Relaxed point defects in La2O3 (Ia-3)

Each is one defect in a periodic cell, named by the atoms that it adds and removes. Nearby atoms may have rearranged, and its site needn't be the most stable one. Unless it was free, the lattice is the bulk crystal's, which may come from another functional.

F in place of one O atom (FLa32O47, atomic moments summing to 0.3 μB), relaxed in HSE06:
80
Lattice="0 0 -11.3795 0 11.3795 0 11.3795 0 0" pbc="T T T"
La 5.699 0.011 -11.375
La 8.503 2.508 -11.355
La 0.021 5.712 -11.356
O 4.089 1.469 -10.236
O 7.271 4.236 -10.23
O 1.601 7.152 -10.233
O 9.805 9.92 -10.236
O 10.217 1.575 -9.927
O 1.169 4.089 -9.915
O 4.22 4.568 -9.911
O 6.865 7.281 -9.942
O 4.534 9.796 -9.94
O 7.151 1.148 -9.803
O 9.933 6.857 -9.801
O 1.463 10.217 -9.809
La 0.029 8.509 -8.886
La 5.636 2.912 -8.843
La 3.194 11.362 -8.552
La 8.852 11.376 -8.562
La 2.573 5.627 -8.491
La 8.215 5.684 -8.545
La 0.001 2.846 -8.199
La 5.698 8.529 -8.222
O 1.492 1.168 -7.258
O 9.922 4.527 -7.277
O 4.222 6.921 -7.303
O 7.168 10.202 -7.28
O 4.596 1.483 -7.196
O 6.931 4.083 -7.175
O 1.164 7.27 -7.151
O 10.236 9.776 -7.163
O 9.814 1.428 -6.854
O 7.272 7.139 -6.882
O 4.11 9.91 -6.86
O 1.501 4.215 -6.821
La 3.012 2.619 -5.87
La 5.632 5.624 -5.777
La 11.357 11.292 -5.792
La 8.537 3.167 -5.694
La 11.376 5.694 -5.698
La 2.856 8.206 -5.706
La 8.51 8.837 -5.7
La 5.695 11.354 -5.701
O 7.269 1.447 -4.529
O 4.094 4.224 -4.481
O 9.78 7.154 -4.524
O 1.593 9.968 -4.531
F 1.112 1.65 -4.264
O 4.188 1.178 -4.151
O 10.234 4.085 -4.21
O 4.515 7.269 -4.248
O 6.866 9.775 -4.234
O 7.151 4.507 -4.123
O 1.452 6.875 -4.105
O 9.932 10.233 -4.142
La 5.682 2.847 -3.185
La 11.378 8.538 -3.181
La 8.202 -0.001 -2.854
La 3.18 5.702 -2.857
La 8.848 5.701 -2.864
La 2.572 11.342 -2.824
La 5.701 8.517 -2.538
La 11.314 2.918 -2.427
O 9.913 1.172 -1.586
O 1.444 4.546 -1.578
O 7.165 6.861 -1.616
O 4.227 10.227 -1.619
O 6.847 1.583 -1.464
O 4.533 4.11 -1.484
O 10.227 7.279 -1.469
O 1.181 9.794 -1.471
O 1.581 1.465 -1.244
O 9.796 4.229 -1.153
O 4.117 7.166 -1.183
O 7.275 9.921 -1.171
La 2.857 3.188 -0.02
La 5.698 5.693 -0.025
La 8.54 8.207 -0.014
La 2.856 8.848 0.001
La 0.004 11.377 -0.009

Zr in place of one La atom (La31O48Zr, charge +1), loosely relaxed in r2SCAN:
80
Lattice="0 0 -11.3795 0 11.3795 0 11.3795 0 0" pbc="T T T"
La 8.581 2.45 -11.348
La 2.827 3.162 -11.34
O 9.961 10.024 -10.456
O 4.145 1.475 -10.225
O 7.306 4.212 -10.229
O 1.58 7.21 -10.24
O 10.458 1.414 -10.026
O 1.356 10.456 -9.966
O 1.16 4.144 -9.909
O 6.869 7.293 -9.937
O 4.46 9.798 -9.939
O 7.213 1.144 -9.803
O 4.226 4.519 -9.79
O 9.932 6.917 -9.801
La 5.719 2.847 -8.865
La 0.031 8.582 -8.936
La 3.163 0.046 -8.559
La 8.925 11.35 -8.585
La 2.515 5.717 -8.533
La 8.218 5.701 -8.54
La 0.044 2.827 -8.219
La 5.67 8.542 -8.22
O 9.935 4.509 -7.292
O 4.221 6.863 -7.267
O 7.169 10.222 -7.313
O 1.472 1.157 -7.236
O 4.52 1.592 -7.156
O 6.862 4.114 -7.161
O 1.155 7.308 -7.175
O 10.233 9.798 -7.219
O 9.795 1.446 -6.92
O 1.593 4.225 -6.86
O 7.264 7.161 -6.869
O 4.081 9.936 -6.87
La 5.69 0.002 -5.695
La 2.85 2.514 -5.661
La 8.534 3.161 -5.701
La 0.002 5.69 -5.692
La 5.69 5.691 -5.687
La 2.837 8.215 -5.679
La 8.529 8.863 -5.718
La 0 11.378 -5.694
O 7.295 1.44 -4.508
O 4.112 4.218 -4.52
O 9.787 7.152 -4.528
O 1.583 9.933 -4.46
O 1.141 1.58 -4.168
O 10.222 4.071 -4.211
O 4.511 7.269 -4.223
O 6.858 9.791 -4.229
O 4.21 1.152 -4.074
O 7.157 4.513 -4.112
O 1.442 6.871 -4.085
O 9.904 10.225 -4.148
La 5.701 2.838 -3.166
La 11.327 8.553 -3.164
La 8.86 5.667 -2.856
La 2.449 0.035 -2.798
La 3.164 5.671 -2.847
La 8.216 11.332 -2.818
La 11.35 2.8 -2.454
La 5.666 8.526 -2.521
O 1.445 4.462 -1.586
O 7.152 6.855 -1.588
O 4.164 10.231 -1.586
O 10.22 7.23 -1.475
O 10.023 0.926 -1.418
O 6.918 1.586 -1.447
O 4.511 4.086 -1.448
O 0.927 9.961 -1.364
O 9.792 4.166 -1.15
O 4.066 7.172 -1.162
O 7.228 9.905 -1.157
O 1.413 1.357 -0.924
Zr -0.001 -0.001 -0.004
La 5.687 0.003 -0.005
La 5.683 5.692 -0.003
La 11.377 5.685 -0.002
La 8.555 8.221 -0.048
La 2.793 8.928 -0.032

Zr in place of one La atom (La31O48Zr, charge -1), relaxed in r2SCAN:
80
Lattice="0 0 -11.3795 0 11.3795 0 11.3795 0 0" pbc="T T T"
La 8.528 8.235 -11.365
La 5.712 11.371 -11.351
La 0.106 0.12 -11.322
La 2.74 3.12 -11.298
La 2.882 8.918 -11.336
O 4.136 1.437 -10.258
O 7.251 4.238 -10.225
O 1.592 7.223 -10.222
O 9.861 9.942 -10.215
O 10.152 1.626 -9.934
O 1.065 4.242 -9.921
O 6.805 7.319 -9.928
O 7.163 1.171 -9.8
O 4.19 4.507 -9.798
O 9.903 6.89 -9.783
O 4.402 10.02 -9.782
O 1.595 10.338 -9.672
La 5.669 2.824 -8.896
La 0.031 8.567 -8.863
Zr 2.954 0.346 -8.842
La 8.882 0.004 -8.557
La 2.485 5.689 -8.542
La 8.189 5.703 -8.544
La 0.093 2.764 -8.293
La 5.614 8.593 -8.175
O 1.582 0.945 -7.36
O 4.336 1.398 -7.415
O 9.89 4.543 -7.295
O 4.2 6.812 -7.296
O 7.179 10.219 -7.319
O 6.811 4.038 -7.161
O 1.125 7.247 -7.16
O 10.217 9.771 -7.163
O 9.853 1.436 -6.867
O 1.581 4.166 -6.868
O 7.247 7.142 -6.852
O 4.348 9.671 -6.484
La 2.861 2.443 -5.767
La 5.692 11.35 -5.757
La 8.56 3.152 -5.725
La 5.666 5.664 -5.707
La 11.364 5.661 -5.716
La 2.844 8.159 -5.656
La 8.53 8.85 -5.704
La 0.032 11.324 -5.719
O 4.088 4.17 -4.566
O 7.309 1.459 -4.535
O 9.79 7.15 -4.533
O 1.578 9.879 -4.495
O 1.168 1.573 -4.314
O 10.2 4.102 -4.25
O 4.24 1.149 -4.178
O 4.532 7.188 -4.187
O 6.884 9.799 -4.229
O 7.145 4.522 -4.126
O 1.437 6.808 -4.065
O 9.936 10.207 -4.121
La 5.688 2.827 -3.19
La 0.005 8.533 -3.147
La 8.229 0.001 -2.852
La 8.84 5.696 -2.859
La 2.542 11.368 -2.878
La 3.174 5.642 -2.822
La 0.005 2.854 -2.561
La 5.685 8.531 -2.536
O 9.941 1.202 -1.594
O 1.435 4.527 -1.575
O 7.136 6.858 -1.592
O 4.25 10.222 -1.572
O 6.851 1.57 -1.47
O 4.549 4.094 -1.479
O 10.177 7.307 -1.469
O 1.205 9.805 -1.409
O 1.615 1.483 -1.305
O 9.785 4.255 -1.187
O 7.277 9.916 -1.158
O 4.093 7.171 -1.138
La 8.531 2.538 -0.025
La 5.658 5.683 -0.005
La 11.37 5.738 -0.024

Zr in place of one La atom (La31O48Zr, atomic moments summing to 0.4 μB), relaxed in r2SCAN:
80
Lattice="0 0 -11.3795 0 11.3795 0 11.3795 0 0" pbc="T T T"
La 8.581 2.447 -11.359
La 0.004 5.699 -11.376
La 5.68 11.371 -11.372
La 2.828 3.15 -11.35
O 9.973 10.027 -10.467
O 4.135 1.46 -10.237
O 7.307 4.203 -10.233
O 1.599 7.216 -10.243
O 10.449 1.421 -10.044
O 1.373 10.497 -10.033
O 1.162 4.141 -9.925
O 6.876 7.283 -9.94
O 4.456 9.776 -9.93
O 7.204 1.144 -9.805
O 4.228 4.512 -9.803
O 9.94 6.899 -9.801
La 5.696 2.834 -8.869
La 0.093 8.624 -8.877
La 8.92 11.337 -8.593
La 2.509 5.701 -8.532
La 8.225 5.699 -8.546
La 3.121 11.356 -8.493
La 0.041 2.827 -8.229
La 5.685 8.543 -8.217
O 1.484 1.235 -7.253
O 9.924 4.496 -7.295
O 4.212 6.865 -7.292
O 7.177 10.228 -7.317
O 6.86 4.099 -7.166
O 1.113 7.197 -7.182
O 10.157 9.762 -7.237
O 4.528 1.582 -7.145
O 9.802 1.428 -6.954
O 1.596 4.218 -6.857
O 7.263 7.146 -6.87
O 4.2 9.917 -6.827
La 0.076 11.298 -5.773
La 2.855 2.52 -5.669
La 8.548 3.14 -5.715
La 0.001 5.67 -5.693
La 5.675 5.697 -5.701
La 2.789 8.26 -5.748
La 8.528 8.853 -5.723
La 5.71 11.378 -5.692
O 7.313 1.448 -4.505
O 4.117 4.226 -4.517
O 9.779 7.135 -4.52
O 1.608 9.914 -4.4
O 1.173 1.572 -4.182
O 10.211 4.054 -4.211
O 4.524 7.271 -4.232
O 6.875 9.788 -4.219
O 9.925 10.192 -4.166
O 4.229 1.162 -4.064
O 7.157 4.516 -4.127
O 1.438 6.86 -4.101
La 5.713 2.839 -3.164
La 11.344 8.543 -3.165
La 3.159 5.691 -2.861
La 8.859 5.655 -2.856
La 2.46 0.031 -2.804
La 8.241 11.331 -2.84
La 11.348 2.786 -2.477
La 5.663 8.529 -2.528
O 1.446 4.459 -1.602
O 7.154 6.852 -1.595
O 4.176 10.233 -1.579
O 6.918 1.574 -1.45
O 4.518 4.088 -1.455
O 10.216 7.229 -1.473
O 10.017 0.931 -1.438
O 0.913 9.961 -1.374
O 9.797 4.162 -1.15
O 4.072 7.169 -1.165
O 7.246 9.904 -1.16
O 1.412 1.365 -0.951
La 5.69 5.689 -0.005
La 8.567 8.215 -0.028
La 2.794 8.932 -0.04
Zr 0.003 11.377 -0.014

Zr in place of one La atom (La31O48Zr, charge +2, atomic moments summing to 0.9 μB), loosely relaxed in r2SCAN:
80
Lattice="0 0 -11.3795 0 11.3795 0 11.3795 0 0" pbc="T T T"
La 5.68 0.026 -11.369
La 0.026 0.061 -11.369
La 2.812 3.167 -11.37
La 8.539 8.232 -11.371
La 2.857 8.904 -11.339
O 7.251 4.226 -10.23
O 1.588 7.205 -10.2
O 9.868 9.942 -10.208
O 3.933 1.338 -10.035
O 10.211 1.6 -9.916
O 1.142 4.122 -9.929
O 6.817 7.304 -9.925
O 7.135 1.171 -9.797
O 4.212 4.493 -9.791
O 9.911 6.877 -9.774
O 4.465 9.96 -9.805
O 1.671 10.399 -9.602
La 5.668 2.826 -8.859
La 0.014 8.543 -8.844
La 8.861 0 -8.542
La 2.509 5.687 -8.538
La 8.198 5.683 -8.538
Zr 3.276 11.376 -8.541
La 0.02 2.826 -8.235
La 5.671 8.547 -8.228
O 1.671 0.972 -7.491
O 4.458 1.413 -7.279
O 9.914 4.494 -7.311
O 4.214 6.881 -7.285
O 7.135 10.205 -7.28
O 6.812 4.062 -7.158
O 10.209 9.777 -7.162
O 1.143 7.255 -7.15
O 3.932 10.035 -7.046
O 9.866 1.436 -6.868
O 1.591 4.169 -6.876
O 7.257 7.142 -6.866
La 2.863 2.47 -5.732
La 8.533 3.151 -5.709
La 5.681 5.694 -5.695
La 11.371 5.663 -5.694
La 2.818 8.208 -5.712
La 8.524 8.844 -5.689
La 0.029 11.315 -5.714
La 5.678 11.354 -5.71
O 7.252 1.436 -4.57
O 4.072 4.196 -4.566
O 9.8 7.146 -4.53
O 1.595 9.896 -4.504
O 1.17 1.57 -4.307
O 4.22 1.141 -4.154
O 10.197 4.089 -4.241
O 4.503 7.284 -4.235
O 6.834 9.792 -4.234
O 7.135 4.509 -4.12
O 1.457 6.848 -4.119
O 9.934 10.222 -4.13
La 5.672 2.837 -3.193
La 11.374 8.531 -3.152
La 3.152 5.687 -2.85
La 8.842 5.689 -2.859
La 2.521 11.375 -2.85
La 8.201 11.378 -2.851
La -0.001 2.845 -2.545
La 5.685 8.539 -2.516
O 9.93 1.156 -1.578
O 1.457 4.526 -1.577
O 7.135 6.859 -1.581
O 6.833 1.587 -1.475
O 4.5 4.093 -1.466
O 10.192 7.284 -1.46
O 4.223 10.226 -1.546
O 1.171 9.801 -1.392
O 1.598 1.475 -1.199
O 9.793 4.228 -1.176
O 4.081 7.185 -1.127
O 7.249 9.941 -1.135
La 8.53 2.518 -0.014
La 5.674 5.68 -0.005
La 11.37 5.711 -0.009

Zr in place of one La atom (La31O48Zr, charge +1), relaxed in HSE06:
80
Lattice="0 0 -11.3795 0 11.3795 0 11.3795 0 0" pbc="T T T"
La 8.576 2.44 -11.36
La 2.832 3.168 -11.332
O 9.965 10.02 -10.462
O 4.149 1.472 -10.22
O 7.308 4.205 -10.225
O 1.578 7.217 -10.232
O 10.458 1.416 -10.024
O 1.358 10.458 -9.965
O 1.161 4.15 -9.911
O 6.859 7.291 -9.939
O 4.455 9.806 -9.931
O 7.215 1.149 -9.802
O 4.226 4.525 -9.793
O 9.931 6.919 -9.81
La 5.714 2.854 -8.869
La 0.022 8.578 -8.94
La 8.936 11.352 -8.583
La 3.167 0.051 -8.548
La 2.51 5.715 -8.528
La 8.21 5.707 -8.546
La 0.051 2.833 -8.214
La 5.675 8.544 -8.215
O 9.934 4.514 -7.299
O 4.218 6.868 -7.268
O 7.168 10.229 -7.311
O 1.471 1.162 -7.23
O 4.525 1.59 -7.153
O 6.867 4.112 -7.161
O 1.156 7.31 -7.173
O 10.235 9.805 -7.219
O 9.804 1.45 -6.927
O 1.589 4.228 -6.855
O 7.26 7.156 -6.866
O 4.083 9.936 -6.868
La 11.375 0.005 -5.689
La 2.853 2.512 -5.666
La 8.545 3.167 -5.706
La 5.684 5.685 -5.696
La 11.376 5.691 -5.695
La 2.837 8.214 -5.673
La 8.526 8.868 -5.726
La 5.685 11.377 -5.689
O 7.289 1.446 -4.522
O 4.112 4.22 -4.513
O 9.785 7.151 -4.525
O 1.571 9.933 -4.464
O 1.149 1.581 -4.165
O 10.228 4.07 -4.212
O 4.514 7.259 -4.223
O 6.855 9.785 -4.23
O 9.906 10.213 -4.152
O 4.207 1.158 -4.072
O 7.156 4.514 -4.121
O 1.444 6.86 -4.091
La 5.706 2.837 -3.169
La 11.336 8.544 -3.171
La 8.867 5.654 -2.854
La 2.441 0.023 -2.804
La 3.165 5.675 -2.836
La 8.209 11.338 -2.84
La 5.654 8.528 -2.513
La 11.352 2.799 -2.445
O 1.449 4.455 -1.577
O 7.15 6.856 -1.598
O 4.161 10.236 -1.578
O 6.917 1.573 -1.451
O 10.213 7.229 -1.476
O 10.02 0.919 -1.416
O 4.512 4.082 -1.447
O 0.92 9.966 -1.361
O 4.07 7.168 -1.153
O 7.23 9.908 -1.168
O 9.804 4.161 -1.146
O 1.414 1.359 -0.923
Zr 0 0.003 0
La 0.002 5.692 -0.005
La 5.692 5.685 -0.006
La 8.543 8.21 -0.047
La 2.799 8.938 -0.03
La 5.691 11.378 0

Zr in place of one La atom (La31O48Zr, charge -1), relaxed in HSE06:
80
Lattice="0 0 -11.3795 0 11.3795 0 11.3795 0 0" pbc="T T T"
La 2.727 3.08 -11.26
Zr 0.209 0.202 -11.179
O 4.241 1.472 -10.281
O 9.914 9.978 -10.271
O 7.284 4.221 -10.231
O 1.579 7.194 -10.242
O 10.298 1.435 -10.019
O 1.11 4.231 -9.91
O 6.852 7.308 -9.94
O 4.466 9.816 -9.942
O 1.371 10.291 -9.947
O 7.203 1.14 -9.812
O 4.203 4.507 -9.787
O 9.916 6.892 -9.82
La 5.713 2.84 -8.894
La 0.003 8.564 -8.934
La 3.09 0.122 -8.663
La 8.207 5.699 -8.553
La 8.904 11.335 -8.579
La 2.496 5.703 -8.542
La 0.131 2.718 -8.302
La 5.644 8.557 -8.218
O 9.912 4.555 -7.297
O 4.219 6.854 -7.278
O 7.147 10.209 -7.308
O 4.517 1.595 -7.187
O 6.862 4.103 -7.172
O 1.158 7.275 -7.161
O 10.222 9.777 -7.17
O 1.481 1.101 -7.15
O 9.824 1.44 -6.925
O 1.605 4.194 -6.874
O 7.256 7.154 -6.862
O 4.094 9.904 -6.826
La 2.85 2.487 -5.678
La 8.565 3.163 -5.747
La 5.684 5.674 -5.707
La 11.375 5.665 -5.72
La 2.838 8.198 -5.682
La 8.527 8.859 -5.707
La 5.67 11.367 -5.716
La 11.373 11.367 -5.684
O 7.317 1.442 -4.537
O 4.113 4.209 -4.527
O 9.792 7.146 -4.534
O 1.572 9.908 -4.49
O 1.148 1.569 -4.187
O 10.216 4.073 -4.242
O 4.529 7.246 -4.227
O 6.856 9.784 -4.235
O 4.231 1.15 -4.106
O 7.162 4.52 -4.135
O 1.451 6.843 -4.074
O 9.915 10.203 -4.112
La 5.708 2.828 -3.182
La 11.373 8.555 -3.142
La 8.867 5.674 -2.863
La 3.174 5.634 -2.824
La 2.457 11.374 -2.817
La 8.247 11.364 -2.826
La 11.343 2.802 -2.485
La 5.683 8.519 -2.522
O 1.448 4.456 -1.567
O 7.154 6.847 -1.598
O 4.222 10.214 -1.604
O 9.984 1.111 -1.474
O 6.9 1.563 -1.472
O 4.564 4.084 -1.477
O 10.21 7.269 -1.474
O 1.12 9.904 -1.406
O 9.785 4.212 -1.167
O 4.084 7.139 -1.172
O 7.278 9.907 -1.178
O 1.442 1.361 -1.09
La 8.573 2.449 -0.007
La 5.675 5.661 -0.014
La 11.376 5.698 -0.017
La 8.564 8.239 -0.018
La 2.812 8.896 -0.047
La 5.707 11.365 -0.015

Zr in place of one La atom (La31O48Zr, atomic moments summing to 0.3 μB), relaxed in HSE06:
80
Lattice="0 0 -11.3795 0 11.3795 0 11.3795 0 0" pbc="T T T"
La 8.572 2.445 -11.366
La 0 5.699 -11.374
La 5.678 11.377 -11.374
La 2.837 3.161 -11.344
O 9.974 10.025 -10.466
O 4.139 1.464 -10.233
O 7.303 4.204 -10.231
O 1.592 7.219 -10.236
O 10.447 1.422 -10.043
O 1.371 10.499 -10.032
O 1.166 4.147 -9.921
O 6.869 7.281 -9.94
O 4.462 9.785 -9.923
O 7.203 1.146 -9.805
O 4.231 4.515 -9.798
O 9.931 6.893 -9.806
La 5.696 2.835 -8.869
La 0.091 8.619 -8.875
La 8.924 11.345 -8.584
La 2.509 5.704 -8.528
La 8.214 5.698 -8.548
La 3.127 11.352 -8.485
La 0.045 2.831 -8.221
La 5.683 8.54 -8.208
O 1.488 1.237 -7.251
O 9.923 4.5 -7.296
O 4.212 6.863 -7.286
O 7.177 10.228 -7.315
O 6.856 4.099 -7.163
O 1.113 7.189 -7.18
O 10.156 9.762 -7.239
O 4.53 1.578 -7.144
O 9.813 1.433 -6.953
O 1.596 4.22 -6.854
O 7.26 7.144 -6.87
O 4.208 9.918 -6.82
La 2.786 8.258 -5.756
La 0.08 11.295 -5.779
La 5.708 -0.001 -5.692
La 2.859 2.518 -5.67
La 8.548 3.149 -5.718
La 0.002 5.67 -5.695
La 5.678 5.698 -5.697
La 8.525 8.853 -5.723
O 7.314 1.45 -4.511
O 4.117 4.232 -4.52
O 9.78 7.133 -4.527
O 1.601 9.91 -4.404
O 1.174 1.571 -4.185
O 10.213 4.05 -4.214
O 4.528 7.271 -4.234
O 6.868 9.787 -4.223
O 9.924 10.19 -4.175
O 4.227 1.163 -4.066
O 7.156 4.517 -4.128
O 1.441 6.858 -4.106
La 5.712 2.841 -3.172
La 11.34 8.538 -3.175
La 3.17 5.695 -2.862
La 8.863 5.653 -2.862
La 2.451 0.026 -2.812
La 8.229 11.328 -2.847
La 11.359 2.796 -2.469
La 5.663 8.522 -2.524
O 1.453 4.464 -1.595
O 7.151 6.844 -1.597
O 4.173 10.229 -1.577
O 6.916 1.572 -1.456
O 4.523 4.089 -1.456
O 10.214 7.225 -1.474
O 10.016 0.933 -1.439
O 0.912 9.96 -1.372
O 9.8 4.161 -1.154
O 4.074 7.17 -1.163
O 7.242 9.903 -1.163
O 1.412 1.367 -0.951
La 5.689 5.686 -0.005
La 8.561 8.202 -0.033
La 2.804 8.936 -0.026
Zr 0.003 11.376 -0.012

Nb in place of one La atom (La31NbO48, charge +2), loosely relaxed in r2SCAN:
80
Lattice="0 0 -11.3795 0 11.3795 0 11.3795 0 0" pbc="T T T"
La 5.697 0.017 -11.367
La 0.031 0.071 -11.377
La 2.805 3.187 -11.374
La 8.547 8.228 -11.371
La 2.89 8.906 -11.335
O 7.251 4.232 -10.209
O 1.589 7.216 -10.192
O 9.895 9.945 -10.205
O 3.827 1.272 -9.932
O 10.218 1.602 -9.915
O 1.144 4.133 -9.932
O 6.807 7.323 -9.917
O 7.13 1.176 -9.797
O 4.209 4.475 -9.787
O 9.916 6.892 -9.761
O 4.469 9.985 -9.801
O 1.748 10.444 -9.547
La 5.675 2.826 -8.839
La 0.023 8.537 -8.839
La 8.874 0.002 -8.54
La 2.515 5.692 -8.537
La 8.199 5.686 -8.538
Nb 3.192 11.378 -8.535
La 0.022 2.843 -8.235
La 5.673 8.555 -8.238
O 1.748 0.941 -7.534
O 4.465 1.396 -7.276
O 9.917 4.49 -7.308
O 4.212 6.905 -7.283
O 7.131 10.205 -7.278
O 6.803 4.058 -7.156
O 10.21 9.775 -7.159
O 1.139 7.245 -7.142
O 3.825 10.105 -7.139
O 9.894 1.433 -6.866
O 1.595 4.161 -6.884
O 7.251 7.147 -6.87
La 2.886 2.469 -5.732
La 8.542 3.154 -5.706
La 5.682 5.702 -5.684
La 11.373 5.657 -5.685
La 2.797 8.194 -5.705
La 8.525 8.837 -5.688
La 0.034 11.304 -5.701
La 5.7 11.369 -5.709
O 7.251 1.427 -4.579
O 4.09 4.199 -4.562
O 9.811 7.149 -4.522
O 1.611 9.898 -4.496
O 1.181 1.569 -4.317
O 4.235 1.136 -4.159
O 10.2 4.087 -4.238
O 4.501 7.299 -4.24
O 6.839 9.797 -4.229
O 7.143 4.512 -4.12
O 1.466 6.858 -4.128
O 9.944 10.231 -4.132
La 5.675 2.844 -3.19
La 11.378 8.532 -3.147
La 3.171 5.689 -2.852
La 8.846 5.692 -2.851
La 2.529 0.006 -2.844
La 8.205 11.376 -2.844
La 0.006 2.854 -2.544
La 5.683 8.53 -2.507
O 9.945 1.154 -1.569
O 1.469 4.529 -1.561
O 7.145 6.863 -1.567
O 6.844 1.587 -1.467
O 4.505 4.089 -1.458
O 10.202 7.289 -1.457
O 4.236 10.238 -1.538
O 1.189 9.807 -1.377
O 1.609 1.486 -1.192
O 9.806 4.231 -1.177
O 4.088 7.179 -1.138
O 7.248 9.95 -1.113
La 8.533 2.539 0
La 5.677 5.681 -0.002
La 11.365 5.716 -0.005

Nb in place of one La atom (La31NbO48), loosely relaxed in r2SCAN:
80
Lattice="0 0 -11.3795 0 11.3795 0 11.3795 0 0" pbc="T T T"
La 5.656 5.707 -11.362
La 2.937 8.901 -11.372
La 5.721 11.307 -11.359
La 2.751 3.177 -11.322
La 8.51 8.234 -11.34
O 3.992 1.324 -10.197
O 7.218 4.201 -10.216
O 1.594 7.273 -10.199
O 9.903 9.951 -10.212
O 4.8 9.531 -10.136
O 10.173 1.635 -9.942
O 1.064 4.245 -9.928
O 6.905 7.198 -9.894
O 7.132 1.169 -9.797
O 4.188 4.489 -9.789
O 9.943 6.908 -9.736
O 1.76 10.582 -9.64
La 5.67 2.829 -8.894
Nb 2.795 0.601 -8.759
La 0.03 8.566 -8.843
La 8.879 0.014 -8.551
La 2.487 5.708 -8.526
La 8.2 5.678 -8.534
La 0.013 2.85 -8.262
La 5.655 8.545 -8.184
O 1.479 1.06 -7.352
O 4.182 1.451 -7.436
O 9.901 4.523 -7.277
O 4.198 6.783 -7.279
O 7.186 10.233 -7.315
O 6.776 4.007 -7.156
O 1.113 7.264 -7.159
O 10.223 9.788 -7.157
O 9.815 1.448 -6.86
O 1.56 4.208 -6.854
O 7.281 7.115 -6.843
O 4.39 9.637 -6.472
La 5.668 11.344 -5.758
La 2.821 2.512 -5.694
La 8.537 3.162 -5.697
La 5.676 5.676 -5.687
La 11.35 5.689 -5.69
La 2.845 8.178 -5.657
La 8.52 8.853 -5.701
La 11.359 11.342 -5.677
O 4.083 4.185 -4.553
O 7.28 1.47 -4.532
O 9.782 7.167 -4.513
O 1.564 9.911 -4.5
O 1.14 1.603 -4.282
O 4.216 1.174 -4.183
O 10.192 4.117 -4.224
O 4.531 7.198 -4.19
O 6.866 9.821 -4.241
O 7.133 4.514 -4.099
O 1.428 6.827 -4.053
O 9.923 10.224 -4.121
La 5.673 2.825 -3.169
La 11.374 8.546 -3.147
La 2.522 0.009 -2.868
La 8.206 0.012 -2.862
La 3.171 5.659 -2.834
La 8.825 5.709 -2.847
La 11.366 2.88 -2.533
La 5.691 8.53 -2.549
O 9.941 1.186 -1.583
O 1.438 4.54 -1.552
O 7.128 6.865 -1.562
O 4.243 10.243 -1.638
O 6.85 1.567 -1.474
O 4.513 4.088 -1.445
O 10.163 7.325 -1.449
O 1.171 9.839 -1.412
O 1.591 1.504 -1.232
O 9.777 4.269 -1.162
O 4.07 7.166 -1.17
O 7.3 9.923 -1.175
La 0.038 0.102 -0.01
La 8.506 2.536 -0.025
La 11.368 5.768 -0.019

Nb in place of one La atom (La31NbO48, charge -2, atomic moments summing to 1.1 μB), loosely relaxed in r2SCAN:
80
Lattice="0 0 -11.3795 0 11.3795 0 11.3795 0 0" pbc="T T T"
La 8.498 2.536 -11.365
La 5.662 5.705 -11.359
La 0.007 5.757 -11.366
La 2.935 8.908 -11.351
La 0.103 0.123 -11.327
La 2.744 3.148 -11.288
La 8.533 8.231 -11.331
La 5.726 11.314 -11.337
O 4.022 1.291 -10.238
O 7.218 4.216 -10.217
O 1.617 7.245 -10.211
O 9.899 9.95 -10.2
O 4.811 9.528 -10.121
O 10.153 1.634 -9.916
O 1.052 4.233 -9.906
O 4.19 4.534 -9.869
O 6.924 7.211 -9.891
O 7.133 1.15 -9.765
O 9.962 6.914 -9.739
O 1.689 10.458 -9.693
Nb 2.787 0.597 -8.79
La 5.585 2.868 -8.814
La 0.091 8.576 -8.843
La 8.882 0.01 -8.536
La 2.538 5.626 -8.463
La 8.221 5.664 -8.535
La 0.058 2.815 -8.255
La 5.662 8.537 -8.165
O 4.293 1.333 -7.398
O 1.484 0.965 -7.32
O 9.919 4.528 -7.267
O 4.189 6.862 -7.295
O 7.213 10.207 -7.307
O 6.914 3.998 -7.176
O 1.137 7.257 -7.137
O 10.238 9.765 -7.143
O 9.833 1.435 -6.843
O 1.479 4.195 -6.786
O 7.279 7.094 -6.849
O 4.406 9.643 -6.442
La 2.896 2.534 -5.786
La 5.599 5.567 -5.765
La 5.688 11.357 -5.775
La 8.559 3.153 -5.691
La 11.349 5.692 -5.686
La 8.521 8.835 -5.695
La 0.001 11.342 -5.665
La 2.865 8.18 -5.646
O 7.309 1.457 -4.516
O 9.773 7.166 -4.494
O 1.573 9.9 -4.488
O 4.064 4.158 -4.447
O 1.141 1.595 -4.277
O 4.248 1.163 -4.189
O 10.192 4.126 -4.206
O 4.524 7.168 -4.195
O 6.892 9.798 -4.226
O 7.129 4.495 -4.102
O 9.93 10.209 -4.101
O 1.429 6.832 -4.034
La 5.678 2.816 -3.151
La 0.002 8.546 -3.123
La 2.541 0.024 -2.885
La 8.22 0 -2.843
La 3.174 5.643 -2.809
La 8.821 5.702 -2.84
La 5.692 8.522 -2.557
La -0.001 2.871 -2.531
O 9.943 1.198 -1.579
O 7.139 6.869 -1.571
O 4.258 10.241 -1.645
O 6.864 1.557 -1.454
O 1.435 4.529 -1.53
O 4.539 4.074 -1.433
O 10.178 7.315 -1.438
O 1.184 9.841 -1.419
O 1.61 1.503 -1.265
O 4.087 7.17 -1.177
O 7.314 9.911 -1.165
O 9.766 4.268 -1.15
